Relaxed structures: Fdd2 Y3Ge5(011) on Fm-3m Pt(100)

1 cell of Y3Ge5(011) on 8 of Pt(100), with [100] along [011]; the film is strained by +0.9% and −3.1% in the plane and +0.8% along its normal. The learned potential PET-MAD placed the film on the substrate, for up to three pairs of terminations. DFT then relaxed up to 6 Å on each side of the interface, with the rest of the substrate held and the rest of the film rigid, and the same atoms of each slab alone.

The interface (30 Ge, 48 Pt and 18 Y atoms), relaxed in r2SCAN+rVV10:
96
Lattice="5.5655 0 0 0 11.131 0 0 0 40.32" pbc="T T F"
Pt 1.392 1.393 7.019
Pt 4.175 1.393 7.019
Pt 1.392 4.176 7.019
Pt 4.175 4.176 7.019
Pt 1.392 6.959 7.019
Pt 4.175 6.959 7.019
Pt 1.392 9.742 7.019
Pt 4.175 9.742 7.019
Pt 0 0 8.931
Pt 2.783 0 8.931
Pt 0 2.783 8.931
Pt 2.783 2.783 8.931
Pt 0 5.565 8.931
Pt 2.783 5.565 8.931
Pt 0 8.348 8.931
Pt 2.783 8.348 8.931
Pt 1.39 1.391 10.893
Pt 4.173 1.391 10.893
Pt 1.39 4.174 10.893
Pt 4.173 4.174 10.893
Pt 1.39 6.957 10.893
Pt 4.173 6.957 10.893
Pt 1.39 9.74 10.893
Pt 4.173 9.74 10.893
Pt 2.776 2.799 12.848
Pt 5.556 5.556 12.823
Pt 2.79 8.364 12.847
Pt 0.01 11.121 12.822
Pt 2.78 0.006 12.861
Pt 5.563 2.781 12.857
Pt 2.786 5.571 12.861
Pt 0.003 8.346 12.857
Pt 1.399 1.42 14.817
Pt 4.19 1.423 14.781
Pt 1.377 4.178 14.829
Pt 1.379 6.989 14.78
Pt 4.17 6.985 14.818
Pt 1.445 9.714 14.849
Pt 4.191 9.742 14.829
Pt 4.123 4.149 14.851
Pt 2.922 0.106 16.709
Pt 2.647 5.675 16.709
Pt 5.489 2.74 16.803
Pt 0.085 8.307 16.803
Pt 5.5 5.56 16.869
Pt 0.07 11.124 16.867
Ge 2.02 2.027 17.767
Ge 3.565 7.583 17.78
Pt 3.273 3.947 18.644
Pt 2.315 9.511 18.648
Ge 0.178 4.066 18.866
Ge 5.41 9.633 18.867
Y 4.549 1.251 19.245
Y 1.035 6.817 19.245
Ge 1.786 0.347 20.124
Ge 3.803 5.909 20.126
Y 2.038 3.256 21.061
Y 3.551 8.82 21.062
Ge 4.805 2.682 21.999
Ge 0.782 8.248 22
Ge 3.456 0.545 22.068
Ge 2.133 6.112 22.068
Y 4.924 5.561 22.908
Y 0.667 11.128 22.908
Ge 1.056 3.27 23.852
Ge 4.526 8.848 23.852
Y 3.585 2.129 24.742
Y 2.006 7.694 24.74
Ge 3.136 4.997 25.224
Ge 2.454 10.559 25.221
Ge 0.747 1.393 25.545
Ge 4.848 6.956 25.541
Y 0.61 4.416 26.545
Y 4.979 9.985 26.544
Ge 3.454 3.792 27.445
Ge 2.133 9.357 27.44
Ge 4.888 1.709 27.623
Ge 0.701 7.275 27.623
Y 2.104 1.175 28.278
Y 3.488 6.744 28.281
Ge 1.7 4.637 29.268
Ge 3.887 10.199 29.271
Y 4.797 3.405 30.116
Y 0.793 8.971 30.115
Ge 0.434 0.697 30.731
Ge 5.152 6.262 30.738
Ge 2.121 2.676 30.89
Ge 3.47 8.241 30.894
Y 3.403 0.123 31.985
Y 2.184 5.687 31.982
Ge 4.964 5.079 33.045
Ge 0.623 10.643 33.038
Ge 3.382 3.086 33.108
Ge 2.205 8.653 33.108
Y 0.624 2.393 33.36
Y 4.967 7.957 33.364

The strained slab of Fdd2 Y3Ge5(011) alone (30 Ge and 18 Y atoms), relaxed in r2SCAN+rVV10:
48
Lattice="5.5655 0 0 0 11.131 0 0 0 28.8" pbc="T T F"
Ge 2.125 1.758 6.865
Ge 3.484 7.322 6.864
Y 4.926 1.123 7.903
Y 0.683 6.69 7.903
Ge 2.214 0.15 8.611
Ge 5.102 3.956 8.559
Ge 3.394 5.715 8.61
Ge 0.508 9.522 8.563
Y 2.173 3.176 9.661
Y 3.435 8.74 9.66
Ge 4.929 2.523 10.617
Ge 0.677 8.088 10.619
Ge 3.487 0.462 10.791
Ge 2.123 6.029 10.789
Y 4.897 5.499 11.461
Y 0.712 11.066 11.462
Ge 1.066 3.287 12.435
Ge 4.535 8.865 12.435
Y 3.595 2.146 13.325
Y 2.016 7.711 13.323
Ge 3.146 5.013 13.807
Ge 2.464 10.575 13.804
Ge 0.757 1.41 14.128
Ge 4.858 6.973 14.123
Y 0.62 4.433 15.128
Y 4.989 10.002 15.127
Ge 3.464 3.809 16.028
Ge 2.143 9.373 16.023
Ge 4.898 1.725 16.206
Ge 0.711 7.292 16.206
Y 2.114 1.191 16.861
Y 3.498 6.761 16.864
Ge 1.71 4.653 17.851
Ge 3.897 10.216 17.854
Y 4.807 3.422 18.7
Y 0.803 8.988 18.698
Ge 0.444 0.714 19.314
Ge 5.162 6.278 19.321
Ge 2.131 2.692 19.473
Ge 3.48 8.258 19.477
Y 3.413 0.14 20.568
Y 2.194 5.704 20.566
Ge 4.974 5.096 21.628
Ge 0.633 10.659 21.621
Ge 3.392 3.103 21.691
Ge 2.215 8.67 21.691
Y 0.633 2.41 21.943
Y 4.977 7.974 21.948

The interface (30 Ge, 48 Pt and 18 Y atoms), relaxed in r2SCAN+rVV10:
96
Lattice="5.5655 0 0 0 11.131 0 0 0 40.32" pbc="T T F"
Pt 1.392 1.393 6.642
Pt 4.175 1.393 6.642
Pt 1.392 4.176 6.642
Pt 4.175 4.176 6.642
Pt 1.392 6.959 6.642
Pt 4.175 6.959 6.642
Pt 1.392 9.742 6.642
Pt 4.175 9.742 6.642
Pt 0 0 8.555
Pt 2.783 0 8.555
Pt 0 2.783 8.555
Pt 2.783 2.783 8.555
Pt 0 5.565 8.555
Pt 2.783 5.565 8.555
Pt 0 8.348 8.555
Pt 2.783 8.348 8.555
Pt 1.39 1.391 10.516
Pt 4.173 1.391 10.516
Pt 1.39 4.174 10.516
Pt 4.173 4.174 10.516
Pt 1.39 6.957 10.516
Pt 4.173 6.957 10.516
Pt 1.39 9.74 10.516
Pt 4.173 9.74 10.516
Pt 0 0.006 12.478
Pt 2.789 0.004 12.474
Pt 0.002 2.784 12.471
Pt 2.784 2.781 12.473
Pt 0.003 5.562 12.471
Pt 2.786 5.565 12.469
Pt 2.794 8.343 12.463
Pt 5.565 8.346 12.467
Pt 4.174 1.404 14.431
Pt 1.4 4.176 14.419
Pt 4.193 6.954 14.421
Pt 1.403 9.723 14.389
Pt 1.4 1.407 14.477
Pt 4.17 4.167 14.475
Pt 1.41 6.965 14.465
Pt 4.183 9.724 14.474
Pt 0.021 11.105 16.442
Pt 5.559 2.833 16.517
Pt 2.823 5.544 16.504
Pt 0.025 5.552 16.477
Pt 2.81 8.336 16.514
Pt 2.771 11.113 16.473
Pt 2.774 2.821 16.582
Pt 0.066 8.323 16.553
Ge 1.339 1.406 17.998
Ge 1.44 6.822 18.023
Ge 4.246 9.724 18.019
Ge 4.205 4.211 18.121
Y 4.15 1.319 18.671
Y 4.239 6.966 18.803
Y 1.554 9.754 18.986
Y 1.278 3.76 19.803
Ge 1.494 6.638 20.626
Ge 3.962 3.039 20.985
Ge 5.415 8.58 21.023
Ge 2.694 0.793 21.206
Y 5.497 0.423 22.007
Y 4.158 5.974 22.028
Ge 0.236 3.661 22.77
Ge 3.758 9.266 22.814
Y 2.816 2.629 23.772
Y 1.236 8.194 23.769
Ge 2.367 5.497 24.253
Ge 1.685 11.059 24.251
Ge 5.543 1.893 24.575
Ge 4.079 7.456 24.57
Y 5.406 4.916 25.574
Y 4.21 10.485 25.573
Ge 2.685 4.292 26.475
Ge 1.363 9.857 26.469
Ge 4.118 2.209 26.652
Ge 5.497 7.775 26.652
Y 1.335 1.675 27.308
Y 2.718 7.244 27.31
Ge 0.973 5.065 28.291
Ge 3.07 10.618 28.291
Y 0.065 9.47 29.149
Y 3.985 3.905 29.15
Ge 5.16 1.207 29.639
Ge 4.452 6.77 29.646
Ge 1.255 3.171 29.96
Ge 2.797 8.734 29.964
Y 2.668 0.668 30.991
Y 1.38 6.236 30.989
Ge 4.046 5.544 31.889
Ge 0.001 11.11 31.886
Ge 2.534 3.551 32.065
Ge 1.516 9.12 32.064
Y 5.299 2.855 32.638
Y 4.318 8.419 32.644
Ge 4.11 0.133 33.757
Ge 5.501 5.701 33.761

The strained slab of Fdd2 Y3Ge5(011) alone (30 Ge and 18 Y atoms), relaxed in r2SCAN+rVV10:
48
Lattice="5.5655 0 0 0 11.131 0 0 0 28.8" pbc="T T F"
Y 4.214 1.373 6.821
Y 5.497 6.939 6.821
Ge 4.18 4.293 7.075
Ge 5.533 9.859 7.076
Ge 1.48 0.745 7.169
Ge 2.667 6.31 7.168
Y 1.378 3.644 8.311
Y 2.768 9.21 8.311
Ge 4.12 3.01 9.289
Ge 0.025 8.575 9.288
Ge 2.753 0.876 9.443
Ge 1.394 6.442 9.441
Y 5.562 0.385 10.085
Y 4.151 5.949 10.084
Ge 0.311 3.72 11.073
Ge 3.835 9.288 11.074
Y 2.864 2.597 11.964
Y 1.284 8.162 11.961
Ge 2.415 5.464 12.445
Ge 1.733 11.026 12.442
Ge 0.026 1.861 12.766
Ge 4.126 7.424 12.762
Y 5.454 4.884 13.766
Y 4.257 10.453 13.765
Ge 2.733 4.26 14.666
Ge 1.411 9.824 14.661
Ge 4.166 2.176 14.844
Ge 5.545 7.743 14.844
Y 1.383 1.642 15.499
Y 2.766 7.212 15.502
Ge 1.021 5.033 16.483
Ge 3.118 10.586 16.482
Y 4.033 3.872 17.342
Y 0.113 9.437 17.341
Ge 5.208 1.175 17.831
Ge 4.5 6.738 17.838
Ge 1.303 3.139 18.151
Ge 2.845 8.702 18.156
Y 2.716 0.635 19.182
Y 1.428 6.203 19.181
Ge 4.094 5.512 20.08
Ge 0.049 11.077 20.078
Ge 2.582 3.518 20.256
Ge 1.563 9.088 20.256
Y 5.346 2.822 20.83
Y 4.366 8.387 20.836
Ge 4.158 0.101 21.949
Ge 5.549 5.668 21.953
